Relaxed structures from a DFT study of N2H4 adsorbed on bare Cu2O(111)

They can include metastable forms and reference structures, such as a clean host or a free molecule. Learned potentials proposed many of the starting structures, and made any amorphous part.

A slab (Cu64H4N2O32), relaxed in r2SCAN+rVV10 with the first 48 atoms held:
102
Lattice="11.9648 0 0 -5.9824 10.3618 0 0 0 26" pbc="T T F"
O 3.5 1.739 5
O 9.482 1.739 5
O 0.509 6.92 5
O 6.491 6.92 5
Cu -1.04 2.603 5.627
Cu 4.942 2.603 5.627
Cu -4.031 7.784 5.627
Cu 1.951 7.784 5.627
Cu 3.378 0.077 5.687
Cu 9.361 0.077 5.687
Cu 2.124 2.662 5.716
Cu 8.107 2.662 5.716
Cu 0.387 5.258 5.687
Cu 6.369 5.258 5.687
Cu -0.867 7.843 5.716
Cu 5.116 7.843 5.716
O 0.505 3.472 6.111
O 6.487 3.472 6.111
O -2.486 8.653 6.111
O 3.496 8.653 6.111
Cu -2.011 4.684 6.224
Cu 3.971 4.684 6.224
Cu -5.002 9.865 6.224
Cu 0.98 9.865 6.224
O -0.15 0.395 7.472
O 5.833 0.395 7.472
O -3.141 5.576 7.472
O 2.841 5.576 7.472
Cu 0.05 3.676 7.914
Cu 6.032 3.676 7.914
Cu -2.941 8.857 7.914
Cu 3.041 8.857 7.914
Cu 1.334 1.229 8.211
Cu 4.325 1.218 8.158
Cu 7.316 1.229 8.211
Cu 10.307 1.218 8.158
Cu -1.658 6.41 8.211
Cu 1.334 6.399 8.158
Cu 4.325 6.41 8.211
Cu 7.316 6.399 8.158
Cu 2.772 3.872 8.253
Cu 8.754 3.872 8.253
Cu -0.219 9.053 8.253
Cu 5.763 9.053 8.253
O 2.842 2.11 8.836
O 8.824 2.11 8.836
O -0.149 7.291 8.836
O 5.833 7.291 8.836
O -0.272 3.908 9.733
O 2.738 8.924 9.746
O -3.31 9.094 9.721
O 5.803 3.696 9.754
Cu 1.323 4.678 10.305
Cu 7.248 4.722 10.308
Cu 4.222 9.909 10.282
Cu -0.298 2.202 10.444
Cu -1.76 4.798 10.38
Cu 2.822 7.191 10.396
Cu -3.288 7.386 10.435
Cu -1.777 9.854 10.44
Cu -4.78 10 10.395
Cu 5.785 1.981 10.454
Cu 4.326 4.543 10.461
Cu 1.251 9.755 10.46
Cu 8.774 1.841 10.66
Cu 2.675 2.142 10.66
Cu 5.784 7.043 10.667
Cu -0.358 7.261 10.661
O 8.7 5.65 11.043
O 5.747 0.257 11.143
O 11.647 0.469 11.052
O 2.857 5.465 11.059
O 8.817 1.472 12.484
O 2.505 2.222 12.493
Cu 8.478 4.447 12.481
O 5.794 6.724 12.503
O -0.572 7.247 12.5
Cu 5.363 9.627 12.481
Cu 1.799 5.462 12.626
Cu 2.436 0.397 12.777
Cu 4.242 2.771 12.794
Cu -2.11 8.236 12.754
Cu 10.121 2.704 12.91
Cu 0.948 3.129 12.887
Cu 5.953 4.923 12.892
Cu 1.139 7.825 12.89
Cu 7.101 7.971 12.89
Cu 2.862 10.034 12.895
Cu 5.467 0.151 12.958
Cu 7.297 2.404 12.952
Cu -0.587 5.458 12.956
Cu 4.221 7.577 12.964
O -3.558 9.08 13.451
O 5.822 3.243 13.562
O -0.581 3.78 13.604
O 2.718 8.363 13.573
N -0.793 10.353 14.843
H -1.796 10.185 14.955
H 5.578 1.943 15.094
H -0.314 9.516 15.168
N 5.67 1.092 15.652
H 5.077 1.179 16.471

A slab (Cu64H4N2O32), relaxed in r2SCAN+rVV10 with the first 48 atoms held:
102
Lattice="11.9648 0 0 -5.9824 10.3618 0 0 0 26" pbc="T T F"
O 3.5 1.739 5
O 9.482 1.739 5
O 0.509 6.92 5
O 6.491 6.92 5
Cu -1.04 2.603 5.627
Cu 4.942 2.603 5.627
Cu -4.031 7.784 5.627
Cu 1.951 7.784 5.627
Cu 3.378 0.077 5.687
Cu 9.361 0.077 5.687
Cu 2.124 2.662 5.716
Cu 8.107 2.662 5.716
Cu 0.387 5.258 5.687
Cu 6.369 5.258 5.687
Cu -0.867 7.843 5.716
Cu 5.116 7.843 5.716
O 0.505 3.472 6.111
O 6.487 3.472 6.111
O -2.486 8.653 6.111
O 3.496 8.653 6.111
Cu -2.011 4.684 6.224
Cu 3.971 4.684 6.224
Cu -5.002 9.865 6.224
Cu 0.98 9.865 6.224
O -0.15 0.395 7.472
O 5.833 0.395 7.472
O -3.141 5.576 7.472
O 2.841 5.576 7.472
Cu 0.05 3.676 7.914
Cu 6.032 3.676 7.914
Cu -2.941 8.857 7.914
Cu 3.041 8.857 7.914
Cu 1.334 1.229 8.211
Cu 4.325 1.218 8.158
Cu 7.316 1.229 8.211
Cu 10.307 1.218 8.158
Cu -1.658 6.41 8.211
Cu 1.334 6.399 8.158
Cu 4.325 6.41 8.211
Cu 7.316 6.399 8.158
Cu 2.772 3.872 8.253
Cu 8.754 3.872 8.253
Cu -0.219 9.053 8.253
Cu 5.763 9.053 8.253
O 2.842 2.11 8.836
O 8.824 2.11 8.836
O -0.149 7.291 8.836
O 5.833 7.291 8.836
O 5.71 3.908 9.733
O -3.25 8.928 9.745
O 2.676 9.098 9.721
O -0.18 3.697 9.754
Cu 1.265 4.723 10.309
Cu 7.305 4.68 10.304
Cu -1.763 9.909 10.282
Cu 5.686 2.201 10.443
Cu 4.221 4.798 10.378
Cu -3.163 7.195 10.396
Cu 2.695 7.389 10.432
Cu 4.209 9.856 10.443
Cu 1.203 10 10.395
Cu -0.2 1.982 10.457
Cu -1.656 4.545 10.463
Cu -4.736 9.758 10.467
Cu 2.789 1.841 10.66
Cu 8.656 2.144 10.66
Cu -0.199 7.052 10.668
Cu 5.628 7.259 10.661
O 5.664 0.468 11.05
O 2.717 5.652 11.039
O -3.126 5.469 11.057
O 11.729 0.261 11.155
O 2.829 1.475 12.484
O 8.495 2.229 12.494
Cu 2.503 4.454 12.484
O -0.193 6.745 12.505
O 5.41 7.24 12.498
Cu -0.623 9.638 12.486
Cu 7.78 5.469 12.623
Cu 3.871 8.23 12.741
Cu 8.429 0.401 12.775
Cu 10.238 2.801 12.751
Cu 1.313 2.413 12.948
Cu 4.139 2.703 12.909
Cu 6.934 3.13 12.883
Cu -0.02 4.945 12.889
Cu 7.113 7.827 12.902
Cu 1.119 7.984 12.895
Cu -3.123 10.037 12.894
Cu 11.373 0.189 12.963
Cu 5.394 5.453 12.956
Cu -1.769 7.591 12.972
O 2.433 9.085 13.453
O -0.153 3.264 13.551
O 5.404 3.774 13.603
O -3.274 8.372 13.585
N 11.058 0.061 14.841
H 4.288 9.784 14.965
H -0.724 2.03 15.14
H 5.855 9.992 15.334
H 9.755 1.463 15.392
N 10.733 1.274 15.606

A slab (Cu64H4N2O32), relaxed in r2SCAN+rVV10 with the first 48 atoms held:
102
Lattice="11.9648 0 0 -5.9824 10.3618 0 0 0 26" pbc="T T F"
O 3.5 1.739 5
O 9.482 1.739 5
O 0.509 6.92 5
O 6.491 6.92 5
Cu -1.04 2.603 5.627
Cu 4.942 2.603 5.627
Cu -4.031 7.784 5.627
Cu 1.951 7.784 5.627
Cu 3.378 0.077 5.687
Cu 9.361 0.077 5.687
Cu 2.124 2.662 5.716
Cu 8.107 2.662 5.716
Cu 0.387 5.258 5.687
Cu 6.369 5.258 5.687
Cu -0.867 7.843 5.716
Cu 5.116 7.843 5.716
O 0.505 3.472 6.111
O 6.487 3.472 6.111
O -2.486 8.653 6.111
O 3.496 8.653 6.111
Cu -2.011 4.684 6.224
Cu 3.971 4.684 6.224
Cu -5.002 9.865 6.224
Cu 0.98 9.865 6.224
O -0.15 0.395 7.472
O 5.833 0.395 7.472
O -3.141 5.576 7.472
O 2.841 5.576 7.472
Cu 0.05 3.676 7.914
Cu 6.032 3.676 7.914
Cu -2.941 8.857 7.914
Cu 3.041 8.857 7.914
Cu 1.334 1.229 8.211
Cu 4.325 1.218 8.158
Cu 7.316 1.229 8.211
Cu 10.307 1.218 8.158
Cu -1.658 6.41 8.211
Cu 1.334 6.399 8.158
Cu 4.325 6.41 8.211
Cu 7.316 6.399 8.158
Cu 2.772 3.872 8.253
Cu 8.754 3.872 8.253
Cu -0.219 9.053 8.253
Cu 5.763 9.053 8.253
O 2.842 2.11 8.836
O 8.824 2.11 8.836
O -0.149 7.291 8.836
O 5.833 7.291 8.836
O 5.711 3.904 9.734
O -3.247 8.928 9.746
O 2.675 9.095 9.721
O -0.178 3.694 9.754
Cu 1.266 4.721 10.31
Cu 7.305 4.678 10.306
Cu -1.759 9.909 10.283
Cu 5.689 2.197 10.446
Cu 4.223 4.795 10.379
Cu -3.162 7.195 10.395
Cu 2.695 7.386 10.431
Cu 4.207 9.853 10.443
Cu 1.205 9.999 10.397
Cu -0.199 1.979 10.457
Cu -1.654 4.544 10.462
Cu -4.734 9.758 10.464
Cu 2.793 1.841 10.659
Cu 8.665 2.138 10.661
Cu -0.203 7.048 10.667
Cu 5.627 7.256 10.661
O 2.719 5.65 11.04
O 5.667 0.465 11.056
O -3.125 5.468 11.054
O 11.728 0.257 11.152
O 2.838 1.472 12.483
O 8.513 2.219 12.497
Cu 2.511 4.449 12.482
O -0.2 6.739 12.504
O 5.41 7.234 12.498
Cu -0.626 9.63 12.486
Cu 7.789 5.467 12.625
Cu 3.872 8.224 12.744
Cu 8.448 0.391 12.779
Cu 10.254 2.796 12.754
Cu 4.151 2.699 12.905
Cu 6.951 3.122 12.879
Cu -0.015 4.94 12.891
Cu 7.112 7.822 12.905
Cu 1.116 7.976 12.888
Cu -3.126 10.034 12.893
Cu 11.418 0.17 12.968
Cu 1.323 2.408 12.953
Cu 5.402 5.445 12.954
Cu -1.775 7.585 12.973
O 2.43 9.074 13.449
O -0.14 3.261 13.559
O 5.421 3.766 13.598
O -3.278 8.371 13.589
N 11.165 0.049 14.856
H 4.462 9.711 15.034
H -0.719 2.024 15.146
H 9.781 1.39 15.349
H 6.013 10.065 15.331
N 10.758 1.248 15.602

A slab (Cu64H4N2O32), relaxed in r2SCAN+rVV10 with the first 48 atoms held:
102
Lattice="11.9648 0 0 -5.9824 10.3618 0 0 0 26" pbc="T T F"
O 3.5 1.739 5
O 9.482 1.739 5
O 0.509 6.92 5
O 6.491 6.92 5
Cu -1.04 2.603 5.627
Cu 4.942 2.603 5.627
Cu -4.031 7.784 5.627
Cu 1.951 7.784 5.627
Cu 3.378 0.077 5.687
Cu 9.361 0.077 5.687
Cu 2.124 2.662 5.716
Cu 8.107 2.662 5.716
Cu 0.387 5.258 5.687
Cu 6.369 5.258 5.687
Cu -0.867 7.843 5.716
Cu 5.116 7.843 5.716
O 0.505 3.472 6.111
O 6.487 3.472 6.111
O -2.486 8.653 6.111
O 3.496 8.653 6.111
Cu -2.011 4.684 6.224
Cu 3.971 4.684 6.224
Cu -5.002 9.865 6.224
Cu 0.98 9.865 6.224
O -0.15 0.395 7.472
O 5.833 0.395 7.472
O -3.141 5.576 7.472
O 2.841 5.576 7.472
Cu 0.05 3.676 7.914
Cu 6.032 3.676 7.914
Cu -2.941 8.857 7.914
Cu 3.041 8.857 7.914
Cu 1.334 1.229 8.211
Cu 4.325 1.218 8.158
Cu 7.316 1.229 8.211
Cu 10.307 1.218 8.158
Cu -1.658 6.41 8.211
Cu 1.334 6.399 8.158
Cu 4.325 6.41 8.211
Cu 7.316 6.399 8.158
Cu 2.772 3.872 8.253
Cu 8.754 3.872 8.253
Cu -0.219 9.053 8.253
Cu 5.763 9.053 8.253
O 2.842 2.11 8.836
O 8.824 2.11 8.836
O -0.149 7.291 8.836
O 5.833 7.291 8.836
O 5.711 3.906 9.734
O -3.243 8.924 9.746
O 2.669 9.095 9.72
O -0.177 3.697 9.755
Cu 1.268 4.72 10.313
Cu 7.306 4.676 10.308
Cu -1.759 9.909 10.282
Cu 5.687 2.2 10.447
Cu 4.223 4.797 10.38
Cu -3.16 7.191 10.396
Cu 2.693 7.386 10.434
Cu 4.202 9.854 10.44
Cu 1.201 10.002 10.396
Cu -0.198 1.982 10.454
Cu -1.655 4.544 10.46
Cu -4.731 9.755 10.456
Cu 2.797 1.842 10.658
Cu 8.671 2.142 10.662
Cu -0.208 7.04 10.667
Cu 5.623 7.26 10.662
O 2.719 5.651 11.042
O 11.729 0.257 11.137
O 5.664 0.469 11.058
O -3.125 5.465 11.058
O 2.844 1.48 12.481
O 8.511 2.221 12.497
Cu 2.507 4.462 12.493
O -0.209 6.721 12.503
O 5.407 7.247 12.5
Cu -0.624 9.624 12.482
Cu 7.786 5.471 12.627
Cu 8.435 0.394 12.773
Cu 10.248 2.765 12.81
Cu 3.869 8.237 12.757
Cu 1.323 2.414 12.94
Cu 4.151 2.712 12.903
Cu 6.952 3.127 12.885
Cu -0.028 4.924 12.901
Cu 7.115 7.831 12.896
Cu 1.105 7.962 12.881
Cu -3.124 10.042 12.89
Cu 11.464 0.124 12.954
Cu 5.4 5.457 12.955
Cu -1.777 7.582 12.973
O 2.409 9.074 13.433
O -0.141 3.246 13.578
O 5.421 3.778 13.599
O -3.276 8.378 13.586
N 5.279 10.35 14.844
H 4.285 10.342 15.076
H -0.239 1.892 15.211
H 5.624 9.454 15.185
H 0.906 0.846 15.64
N -0.097 1.01 15.71

A slab (Cu64H4N2O32), relaxed in r2SCAN+rVV10 with the first 48 atoms held:
102
Lattice="11.9648 0 0 -5.9824 10.3618 0 0 0 26" pbc="T T F"
O 3.5 1.739 5
O 9.482 1.739 5
O 0.509 6.92 5
O 6.491 6.92 5
Cu -1.04 2.603 5.627
Cu 4.942 2.603 5.627
Cu -4.031 7.784 5.627
Cu 1.951 7.784 5.627
Cu 3.378 0.077 5.687
Cu 9.361 0.077 5.687
Cu 2.124 2.662 5.716
Cu 8.107 2.662 5.716
Cu 0.387 5.258 5.687
Cu 6.369 5.258 5.687
Cu -0.867 7.843 5.716
Cu 5.116 7.843 5.716
O 0.505 3.472 6.111
O 6.487 3.472 6.111
O -2.486 8.653 6.111
O 3.496 8.653 6.111
Cu -2.011 4.684 6.224
Cu 3.971 4.684 6.224
Cu -5.002 9.865 6.224
Cu 0.98 9.865 6.224
O -0.15 0.395 7.472
O 5.833 0.395 7.472
O -3.141 5.576 7.472
O 2.841 5.576 7.472
Cu 0.05 3.676 7.914
Cu 6.032 3.676 7.914
Cu -2.941 8.857 7.914
Cu 3.041 8.857 7.914
Cu 1.334 1.229 8.211
Cu 4.325 1.218 8.158
Cu 7.316 1.229 8.211
Cu 10.307 1.218 8.158
Cu -1.658 6.41 8.211
Cu 1.334 6.399 8.158
Cu 4.325 6.41 8.211
Cu 7.316 6.399 8.158
Cu 2.772 3.872 8.253
Cu 8.754 3.872 8.253
Cu -0.219 9.053 8.253
Cu 5.763 9.053 8.253
O 2.842 2.11 8.836
O 8.824 2.11 8.836
O -0.149 7.291 8.836
O 5.833 7.291 8.836
O 5.759 3.756 9.747
O -0.35 3.98 9.707
O -3.344 9.063 9.721
O 2.793 8.988 9.751
Cu 1.259 4.706 10.286
Cu -1.747 9.846 10.268
Cu 4.269 9.979 10.306
Cu 5.808 2.02 10.392
Cu 4.28 4.628 10.438
Cu -1.839 4.81 10.438
Cu 2.816 7.244 10.372
Cu 1.29 9.81 10.442
Cu -4.79 10.007 10.393
Cu -0.347 2.289 10.452
Cu 7.197 4.691 10.455
Cu -3.358 7.366 10.46
Cu 8.73 2.001 10.663
Cu 2.589 2.244 10.665
Cu 5.668 7.173 10.661
Cu -0.429 7.435 10.656
O 5.749 0.284 11.037
O 2.779 5.513 11.026
O -0.27 0.559 11.066
O 8.63 5.651 11.153
Cu 4.539 0.665 12.439
Cu 1.604 5.957 12.435
O 8.687 1.885 12.501
O 2.268 2.478 12.49
O 5.502 7.077 12.5
O -0.79 7.721 12.465
Cu 5.145 10.032 12.638
Cu 5.594 5.249 12.742
Cu 7.073 2.749 12.773
Cu 10.053 3.109 12.756
Cu 8.681 0.084 12.893
Cu 3.997 2.994 12.885
Cu 0.791 3.523 12.873
Cu -0.742 5.941 12.945
Cu 3.945 7.961 12.949
Cu 0.926 8.243 12.898
Cu 6.857 8.266 12.897
Cu -2.333 8.652 12.87
Cu 2.207 0.692 12.963
Cu 8.368 5.41 12.963
O 5.609 3.574 13.445
O -0.728 4.247 13.55
O 2.488 8.795 13.597
O -3.844 9.359 13.574
N 8.096 5.228 14.844
H 7.139 4.897 14.98
H -2.092 4.365 15.15
H 8.146 6.12 15.331
H 8.617 3.384 15.381
N 8.959 4.316 15.609

A slab (Cu64H4N2O32), relaxed in r2SCAN+rVV10 with the first 48 atoms held:
102
Lattice="11.9648 0 0 -5.9824 10.3618 0 0 0 26" pbc="T T F"
O 3.5 1.739 5
O 9.482 1.739 5
O 0.509 6.92 5
O 6.491 6.92 5
Cu -1.04 2.603 5.627
Cu 4.942 2.603 5.627
Cu -4.031 7.784 5.627
Cu 1.951 7.784 5.627
Cu 3.378 0.077 5.687
Cu 9.361 0.077 5.687
Cu 2.124 2.662 5.716
Cu 8.107 2.662 5.716
Cu 0.387 5.258 5.687
Cu 6.369 5.258 5.687
Cu -0.867 7.843 5.716
Cu 5.116 7.843 5.716
O 0.505 3.472 6.111
O 6.487 3.472 6.111
O -2.486 8.653 6.111
O 3.496 8.653 6.111
Cu -2.011 4.684 6.224
Cu 3.971 4.684 6.224
Cu -5.002 9.865 6.224
Cu 0.98 9.865 6.224
O -0.15 0.395 7.472
O 5.833 0.395 7.472
O -3.141 5.576 7.472
O 2.841 5.576 7.472
Cu 0.05 3.676 7.914
Cu 6.032 3.676 7.914
Cu -2.941 8.857 7.914
Cu 3.041 8.857 7.914
Cu 1.334 1.229 8.211
Cu 4.325 1.218 8.158
Cu 7.316 1.229 8.211
Cu 10.307 1.218 8.158
Cu -1.658 6.41 8.211
Cu 1.334 6.399 8.158
Cu 4.325 6.41 8.211
Cu 7.316 6.399 8.158
Cu 2.772 3.872 8.253
Cu 8.754 3.872 8.253
Cu -0.219 9.053 8.253
Cu 5.763 9.053 8.253
O 2.842 2.11 8.836
O 8.824 2.11 8.836
O -0.149 7.291 8.836
O 5.833 7.291 8.836
O -0.344 3.891 9.722
O 2.756 8.92 9.744
O -3.335 9.168 9.709
O 5.79 3.806 9.752
Cu 1.255 4.665 10.273
Cu 7.261 4.8 10.312
Cu -1.727 9.893 10.292
Cu 5.811 2.064 10.379
Cu -0.362 2.188 10.44
Cu 4.289 4.625 10.449
Cu -1.794 4.831 10.391
Cu 2.818 7.188 10.396
Cu -3.33 7.475 10.449
Cu 1.286 9.8 10.437
Cu 4.193 9.857 10.448
Cu -4.831 9.99 10.436
Cu 8.671 1.986 10.662
Cu 2.576 2.252 10.657
Cu 5.757 7.197 10.665
Cu -0.416 7.417 10.665
O 5.778 0.333 11.033
O 11.605 0.468 11.121
O 2.769 5.457 11.052
O -3.257 5.744 11.061
Cu 1.551 5.83 12.449
Cu 4.617 0.747 12.461
O 8.531 1.875 12.504
O 2.242 2.534 12.468
O 5.721 7.081 12.503
O -0.742 7.636 12.492
Cu 8.184 4.839 12.636
Cu 8.615 0.044 12.727
Cu 4.104 7.933 12.773
Cu 7.066 8.308 12.812
Cu 6.979 2.772 12.944
Cu 3.964 3.057 12.885
Cu 9.886 3.063 12.903
Cu 0.689 3.451 12.872
Cu 5.729 5.276 12.884
Cu 0.991 8.154 12.87
Cu -2.206 8.694 12.899
Cu 11.439 0.389 12.953
Cu 2.275 0.756 12.96
Cu -0.781 5.85 12.973
O 2.611 8.726 13.419
O 5.525 3.618 13.58
O -0.818 4.155 13.59
O -3.709 9.436 13.593
N 11.416 0.337 14.857
H 3.739 9.658 15.064
H -0.2 1.212 15.245
H 6.11 9.998 15.162
H 9.579 0.855 15.418
N 10.175 0.047 15.59

A slab (Cu64H4N2O32), relaxed in r2SCAN+rVV10 with the first 48 atoms held:
102
Lattice="11.9648 0 0 -5.9824 10.3618 0 0 0 26" pbc="T T F"
O 3.5 1.739 5
O 9.482 1.739 5
O 0.509 6.92 5
O 6.491 6.92 5
Cu -1.04 2.603 5.627
Cu 4.942 2.603 5.627
Cu -4.031 7.784 5.627
Cu 1.951 7.784 5.627
Cu 3.378 0.077 5.687
Cu 9.361 0.077 5.687
Cu 2.124 2.662 5.716
Cu 8.107 2.662 5.716
Cu 0.387 5.258 5.687
Cu 6.369 5.258 5.687
Cu -0.867 7.843 5.716
Cu 5.116 7.843 5.716
O 0.505 3.472 6.111
O 6.487 3.472 6.111
O -2.486 8.653 6.111
O 3.496 8.653 6.111
Cu -2.011 4.684 6.224
Cu 3.971 4.684 6.224
Cu -5.002 9.865 6.224
Cu 0.98 9.865 6.224
O -0.15 0.395 7.472
O 5.833 0.395 7.472
O -3.141 5.576 7.472
O 2.841 5.576 7.472
Cu 0.05 3.676 7.914
Cu 6.032 3.676 7.914
Cu -2.941 8.857 7.914
Cu 3.041 8.857 7.914
Cu 1.334 1.229 8.211
Cu 4.325 1.218 8.158
Cu 7.316 1.229 8.211
Cu 10.307 1.218 8.158
Cu -1.658 6.41 8.211
Cu 1.334 6.399 8.158
Cu 4.325 6.41 8.211
Cu 7.316 6.399 8.158
Cu 2.772 3.872 8.253
Cu 8.754 3.872 8.253
Cu -0.219 9.053 8.253
Cu 5.763 9.053 8.253
O 2.842 2.11 8.836
O 8.824 2.11 8.836
O -0.149 7.291 8.836
O 5.833 7.291 8.836
O 5.755 3.751 9.746
O -0.346 3.979 9.708
O -3.343 9.07 9.72
O 2.793 8.987 9.751
Cu 1.26 4.708 10.291
Cu -1.745 9.849 10.269
Cu 4.267 9.98 10.308
Cu 5.81 2.015 10.394
Cu -0.345 2.287 10.45
Cu 4.28 4.624 10.439
Cu -1.836 4.809 10.435
Cu 2.818 7.244 10.374
Cu -3.357 7.37 10.447
Cu 1.291 9.809 10.445
Cu -4.792 10.01 10.393
Cu 7.194 4.685 10.451
Cu 8.734 2.009 10.664
Cu 2.579 2.24 10.665
Cu 5.668 7.165 10.661
Cu -0.424 7.441 10.654
O 5.751 0.281 11.043
O 2.781 5.512 11.029
O -0.272 0.559 11.068
O 8.628 5.653 11.134
Cu 4.536 0.666 12.441
Cu 1.619 5.951 12.449
O 8.687 1.892 12.503
O 2.247 2.47 12.489
O 5.51 7.064 12.502
O -0.775 7.726 12.463
Cu 5.153 10.026 12.639
Cu 7.069 2.744 12.773
Cu 10.028 3.124 12.804
Cu 5.604 5.238 12.76
Cu 8.69 0.09 12.895
Cu 3.978 2.987 12.877
Cu 0.774 3.519 12.879
Cu -0.734 5.944 12.933
Cu 3.956 7.954 12.95
Cu 0.943 8.243 12.896
Cu 6.866 8.258 12.889
Cu -2.326 8.643 12.869
Cu 2.202 0.683 12.964
Cu 8.367 5.517 12.952
O 5.593 3.555 13.432
O -0.736 4.257 13.564
O 2.504 8.798 13.596
O -3.836 9.349 13.576
N 8.138 5.417 14.841
H 7.596 4.583 15.066
H -1.961 4.809 15.197
H 7.567 6.188 15.183
N -2.641 5.376 15.71
H -2.255 6.317 15.668
